Relaxed point defects in ThCu (Cmcm)

Each is one defect in a periodic cell, named by the atoms that it adds and removes. Nearby atoms may have rearranged, and its site needn't be the most stable one. Unless it was free, the lattice is the bulk crystal's, which may come from another functional.

One Th vacancy (Cu24Th23), relaxed in r2SCAN:
47
Lattice="-11.0815 0 0 5.5408 5.8027 8.4646 0 23.2107 16.9293" pbc="T T T"
Th -5.541 4.092 3.12
Th -9.297 4.017 3.215
Th -1.784 4.017 3.215
Cu -7.378 5.1 5.262
Cu -3.703 5.1 5.262
Cu 0 5.118 5.325
Cu -7.298 6.617 7.375
Cu -3.783 6.617 7.375
Cu 0 6.566 7.405
Th -7.325 9.82 7.366
Th -3.756 9.82 7.366
Th 0 9.895 7.461
Th -1.854 7.518 9.523
Th 1.854 7.518 9.523
Cu -1.979 10.837 9.523
Cu 1.979 10.837 9.523
Cu -5.541 10.946 9.523
Cu -1.919 12.299 11.592
Cu 1.919 12.299 11.592
Th -9.206 15.746 11.613
Th -1.876 15.746 11.613
Th -5.541 15.773 11.625
Cu -5.541 12.325 11.659
Th 0 13.361 13.549
Th -3.687 13.384 13.743
Th 3.687 13.384 13.743
Cu 0 16.723 13.721
Cu -7.378 16.705 13.784
Cu -3.703 16.705 13.784
Cu -7.46 18.102 15.918
Cu -3.622 18.102 15.918
Cu 0 18.127 15.851
Th -7.416 21.548 15.897
Th -3.665 21.548 15.897
Th 0 21.576 15.885
Th -5.541 19.159 17.987
Th -1.821 19.179 17.987
Th 1.821 19.179 17.987
Cu -5.541 22.533 17.987
Cu -1.782 22.648 17.987
Cu 1.782 22.648 17.987
Cu -5.541 23.974 20.106
Cu -1.758 24.025 20.135
Cu 1.758 24.025 20.135
Th -3.687 24.989 22.231
Th 3.687 24.989 22.231
Th 0 24.966 22.425

One Cu vacancy (Cu23Th24), relaxed in r2SCAN:
47
Lattice="-11.0815 0 0 5.5408 5.8027 8.4646 0 23.2107 16.9293" pbc="T T T"
Th -9.247 4.117 3.099
Th -1.835 4.117 3.099
Th -5.541 4.086 3.198
Cu -7.424 5.068 5.282
Cu -3.657 5.068 5.282
Cu 0 5.061 5.265
Cu -7.41 6.497 7.409
Cu -3.671 6.497 7.409
Cu 0 6.506 7.396
Th 0 9.888 7.383
Th -7.375 9.92 7.482
Th -3.706 9.92 7.482
Th -5.541 7.449 9.523
Th -1.839 7.546 9.523
Th 1.839 7.546 9.523
Cu -1.797 10.918 9.523
Cu 1.797 10.918 9.523
Th -9.245 15.655 11.636
Th -5.541 15.659 11.627
Th -1.836 15.655 11.636
Cu -1.846 12.34 11.657
Cu 1.846 12.34 11.657
Cu -5.541 12.351 11.659
Th -3.682 13.347 13.787
Th 0 13.347 13.812
Th 3.682 13.347 13.787
Cu -7.424 16.673 13.763
Cu -3.657 16.673 13.763
Cu 0 16.667 13.781
Cu -7.387 18.143 15.853
Cu -3.695 18.143 15.853
Cu 0 18.153 15.851
Th -7.377 21.457 15.874
Th -3.705 21.457 15.874
Th 0 21.461 15.883
Th -5.541 19.149 17.987
Th -1.845 19.143 17.987
Th 1.845 19.143 17.987
Cu -5.541 22.503 17.987
Cu -1.869 22.466 17.987
Cu 1.869 22.466 17.987
Cu -5.541 23.914 20.114
Cu -1.869 23.905 20.101
Cu 1.869 23.905 20.101
Th -3.682 24.953 22.188
Th 0 24.952 22.162
Th 3.682 24.953 22.188
